Relaxed crystal structures

CuPtSe2 (Immm), relaxed in r2SCAN+rVV10:
{"group": "Immm", "cell": {"a": 3.82, "b": 3.78, "c": 11.018}, "sites": [["Cu", "2a", 0, 0, 0], ["Pt", "2c", 0.5, 0.5, 0], ["Se", "4j", 0.5, 0, 0.1464]]}

CuPtSe2 (P3m1), relaxed in r2SCAN+rVV10:
{"group": "P3m1", "cell": {"a": 3.757, "c": 6.328}, "sites": [["Pt", "1a", 0, 0, 0], ["Se", "1b", "1/3", "2/3", 0.1977], ["Se", "1c", "2/3", "1/3", 0.7622], ["Cu", "1b", "1/3", "2/3", 0.5616]]}

CuPtSe2 (P-3m1), relaxed in r2SCAN+rVV10:
{"group": "P-3m1", "cell": {"a": 3.908, "c": 5.345}, "sites": [["Pt", "1a", 0, 0, 0], ["Cu", "1b", 0, 0, 0.5], ["Se", "2d", "1/3", "2/3", 0.2463]]}

CuPtSe2 (C2/m), relaxed in r2SCAN+rVV10:
{"group": "C2/m", "cell": {"a": 14.678, "b": 3.739, "c": 7.617, "beta": 133.11}, "sites": [["Pt", "2a", 0, 0, 0], ["Pt", "2d", 0, 0.5, 0.5], ["Se", "4i", 0.1483, 0.5, 0.2643], ["Se", "4i", 0.0953, 0, 0.7976], ["Cu", "4i", 0.1353, 0, 0.5004]]}

CuPtSe2 (P2/m), relaxed in r2SCAN+rVV10:
{"group": "P2/m", "cell": {"a": 6.483, "b": 3.729, "c": 61.431, "beta": 89.25}, "sites": [["Cu", "1a", 0, 0, 0], ["Cu", "1d", 0.5, 0, 0], ["Cu", "2n", 0.2501, 0.5, -0.0002], ["Cu", "2n", -0.0021, 0.5, 0.0306], ["Cu", "2n", 0.4941, 0.5, 0.0305], ["Cu", "2m", 0.2464, 0, 0.0303], ["Cu", "2m", 0.7451, 0, 0.0308], ["Cu", "2m", -0.0082, 0, 0.0605], ["Cu", "2m", 0.4906, 0, 0.061], ["Cu", "2n", 0.2436, 0.5, 0.0609], ["Cu", "2n", 0.7411, 0.5, 0.0601], ["Pt", "2m", 0.5585, 0, 0.1187], ["Pt", "2n", 0.0603, 0.5, 0.1186], ["Pt", "2m", 0.5448, 0, 0.2019], ["Pt", "2n", 0.0445, 0.5, 0.202], ["Pt", "2m", 0.532, 0, 0.2868], ["Pt", "2n", 0.032, 0.5, 0.2868], ["Pt", "2m", 0.5192, 0, 0.3719], ["Pt", "2n", 0.0192, 0.5, 0.3719], ["Pt", "2m", 0.5064, 0, 0.4573], ["Pt", "2n", 0.0064, 0.5, 0.4573], ["Se", "2m", 0.2241, 0, 0.0941], ["Se", "2n", 0.7303, 0.5, 0.098], ["Se", "2m", 0.8921, 0, 0.1397], ["Se", "2n", 0.3876, 0.5, 0.1393], ["Se", "2m", 0.2132, 0, 0.1808], ["Se", "2n", 0.7154, 0.5, 0.1808], ["Se", "2m", 0.8745, 0, 0.2231], ["Se", "2n", 0.3754, 0.5, 0.223], ["Se", "2m", 0.2016, 0, 0.2657], ["Se", "2n", 0.7018, 0.5, 0.2657], ["Se", "2m", 0.8623, 0, 0.3079], ["Se", "2n", 0.3623, 0.5, 0.3079], ["Se", "2m", 0.1888, 0, 0.3509], ["Se", "2n", 0.6889, 0.5, 0.3509], ["Se", "2m", 0.8495, 0, 0.393], ["Se", "2n", 0.3495, 0.5, 0.393], ["Se", "2m", 0.1761, 0, 0.4362], ["Se", "2n", 0.6761, 0.5, 0.4362], ["Se", "2m", 0.8367, 0, 0.4784], ["Se", "2n", 0.3367, 0.5, 0.4784]]}

CuPtSe2 (P21/m), relaxed in r2SCAN+rVV10:
{"group": "P2_1/m", "cell": {"a": 6.516, "b": 3.764, "c": 61.597, "beta": 87.75}, "sites": [["Cu", "2e", 0.9846, 0.25, 0.0159], ["Cu", "2e", 0.5037, 0.25, 0.0159], ["Pt", "2e", 0.2436, 0.75, 0.0171], ["Cu", "2e", 0.7445, 0.75, 0.0149], ["Cu", "2e", 0.974, 0.75, 0.0479], ["Cu", "2e", 0.4906, 0.75, 0.0478], ["Cu", "2e", 0.2322, 0.25, 0.0472], ["Cu", "2e", 0.7336, 0.25, 0.0451], ["Cu", "2e", 0.9624, 0.25, 0.077], ["Cu", "2e", 0.4803, 0.25, 0.0769], ["Cu", "2e", 0.2212, 0.75, 0.0789], ["Se", "2e", 0.7204, 0.75, 0.0799], ["Se", "2e", 0.2114, 0.25, 0.1036], ["Pt", "2e", 0.8726, 0.25, 0.166], ["Pt", "2e", 0.3737, 0.75, 0.1652], ["Pt", "2e", 0.8426, 0.25, 0.249], ["Pt", "2e", 0.3425, 0.75, 0.249], ["Pt", "2e", 0.8118, 0.25, 0.3326], ["Pt", "2e", 0.3119, 0.75, 0.3326], ["Pt", "2e", 0.781, 0.25, 0.4162], ["Pt", "2e", 0.281, 0.75, 0.4162], ["Pt", "2e", 0.75, 0.25, 0.5], ["Se", "2e", 0.5517, 0.25, 0.1443], ["Se", "2e", 0.0432, 0.75, 0.1448], ["Se", "2e", 0.2013, 0.25, 0.1861], ["Se", "2e", 0.6962, 0.75, 0.1864], ["Se", "2e", 0.5168, 0.25, 0.2282], ["Se", "2e", 0.0169, 0.75, 0.2282], ["Se", "2e", 0.1682, 0.25, 0.2698], ["Se", "2e", 0.6682, 0.75, 0.2698], ["Se", "2e", 0.4861, 0.25, 0.3118], ["Se", "2e", 0.9862, 0.75, 0.3118], ["Se", "2e", 0.1375, 0.25, 0.3534], ["Se", "2e", 0.6375, 0.75, 0.3534], ["Se", "2e", 0.4553, 0.25, 0.3954], ["Se", "2e", 0.9553, 0.75, 0.3954], ["Se", "2e", 0.1067, 0.25, 0.4371], ["Se", "2e", 0.6067, 0.75, 0.4371], ["Se", "2e", 0.4243, 0.25, 0.4792], ["Se", "2e", 0.9243, 0.75, 0.4792]]}

CuPtSe2 (P3m1), relaxed in r2SCAN+rVV10:
{"group": "P3m1", "cell": {"a": 3.734, "c": 6.784}, "sites": [["Se", "1b", "1/3", "2/3", 0], ["Pt", "1c", "2/3", "1/3", 0.1728], ["Cu", "1b", "1/3", "2/3", 0.4082], ["Se", "1c", "2/3", "1/3", 0.5536]]}

CuPtSe2 (P42/mmc), relaxed in r2SCAN+rVV10:
{"group": "P4_2/mmc", "cell": {"a": 3.635, "c": 12.485}, "sites": [["Pt", "2a", 0, 0, 0], ["Cu", "2f", 0.5, 0.5, 0.25], ["Se", "4i", 0, 0.5, 0.129]]}

CuPtSe2 (Pmmm), relaxed in r2SCAN+rVV10:
{"group": "Pmmm", "cell": {"a": 3.59, "b": 3.653, "c": 6.428}, "sites": [["Pt", "1a", 0, 0, 0], ["Cu", "1h", 0.5, 0.5, 0.5], ["Se", "2r", 0, 0.5, 0.2513]]}

CuPtSe2 (C2/m), relaxed in r2SCAN+rVV10:
{"group": "C2/m", "cell": {"a": 19.082, "b": 3.655, "c": 4.554, "beta": 88.56}, "sites": [["Se", "4i", 0.0518, 0, 0.1535], ["Pt", "4i", 0.1163, 0.5, 0.9112], ["Se", "4i", 0.1804, 0, 0.6581], ["Cu", "4i", 0.2249, 0, 0.1534]]}

CuPtSe2 (P2/m), relaxed in r2SCAN+rVV10:
{"group": "P2/m", "cell": {"a": 6.504, "b": 3.763, "c": 55.516, "beta": 88.74}, "sites": [["Cu", "1a", 0, 0, 0], ["Cu", "1d", 0.5, 0, 0], ["Cu", "2n", 0.2497, 0.5, 0.0003], ["Cu", "2n", 0.979, 0.5, 0.0344], ["Cu", "2n", 0.5076, 0.5, 0.0343], ["Pt", "2m", 0.2435, 0, 0.0346], ["Cu", "2m", 0.7428, 0, 0.0346], ["Cu", "2m", 0.9798, 0, 0.0714], ["Cu", "2m", 0.492, 0, 0.0716], ["Cu", "2n", 0.2377, 0.5, 0.0674], ["Cu", "2n", 0.7358, 0.5, 0.0681], ["Se", "2n", 0.9865, 0.5, 0.0992], ["Se", "2n", 0.4751, 0.5, 0.0995], ["Pt", "2m", 0.5553, 0, 0.1753], ["Pt", "2n", 0.0564, 0.5, 0.1752], ["Pt", "2m", 0.5402, 0, 0.2676], ["Pt", "2n", 0.0402, 0.5, 0.2675], ["Pt", "2m", 0.5242, 0, 0.3603], ["Pt", "2n", 0.0242, 0.5, 0.3603], ["Pt", "2m", 0.5081, 0, 0.4534], ["Pt", "2n", 0.0081, 0.5, 0.4534], ["Se", "2m", 0.2262, 0, 0.1517], ["Se", "2n", 0.7271, 0.5, 0.1521], ["Se", "2m", 0.8851, 0, 0.1982], ["Se", "2n", 0.3852, 0.5, 0.1982], ["Se", "2m", 0.211, 0, 0.2444], ["Se", "2n", 0.7109, 0.5, 0.2444], ["Se", "2m", 0.8693, 0, 0.2906], ["Se", "2n", 0.3693, 0.5, 0.2907], ["Se", "2m", 0.195, 0, 0.3372], ["Se", "2n", 0.695, 0.5, 0.3372], ["Se", "2m", 0.8534, 0, 0.3835], ["Se", "2n", 0.3534, 0.5, 0.3835], ["Se", "2m", 0.1789, 0, 0.4303], ["Se", "2n", 0.6789, 0.5, 0.4303], ["Se", "2m", 0.8373, 0, 0.4765], ["Se", "2n", 0.3373, 0.5, 0.4765]]}

CuPtSe2 (P21/m), relaxed in r2SCAN+rVV10:
{"group": "P2_1/m", "cell": {"a": 6.439, "b": 3.751, "c": 37.34, "beta": 91.43}, "sites": [["Cu", "2e", 0.0447, 0.25, 0.481], ["Cu", "2e", 0.0594, 0.25, 0.6226], ["Cu", "2e", 0.2761, 0.25, 0.5367], ["Cu", "2e", 0.4313, 0.25, 0.4462], ["Cu", "2e", 0.8146, 0.25, 0.4217], ["Cu", "2e", 0.9073, 0.25, 0.5612], ["Pt", "2e", 0.6589, 0.25, 0.5072], ["Pt", "2e", 0.716, 0.25, 0.7184], ["Pt", "2e", 0.7343, 0.25, 0.8591], ["Pt", "2e", 0.75, 0.25, 0], ["Pt", "2e", 0.7658, 0.25, 0.1408], ["Pt", "2e", 0.7787, 0.25, 0.2807], ["Se", "2e", 0.0504, 0.25, 0.6848], ["Se", "2e", 0.0638, 0.25, 0.8244], ["Se", "2e", 0.0792, 0.25, 0.9653], ["Se", "2e", 0.0952, 0.25, 0.1061], ["Se", "2e", 0.1132, 0.25, 0.2466], ["Se", "2e", 0.1665, 0.25, 0.3963], ["Se", "2e", 0.3915, 0.25, 0.7537], ["Se", "2e", 0.4007, 0.25, 0.5992], ["Se", "2e", 0.4053, 0.25, 0.8939], ["Se", "2e", 0.4208, 0.25, 0.0347], ["Se", "2e", 0.4367, 0.25, 0.1756], ["Se", "2e", 0.4543, 0.25, 0.3168]]}
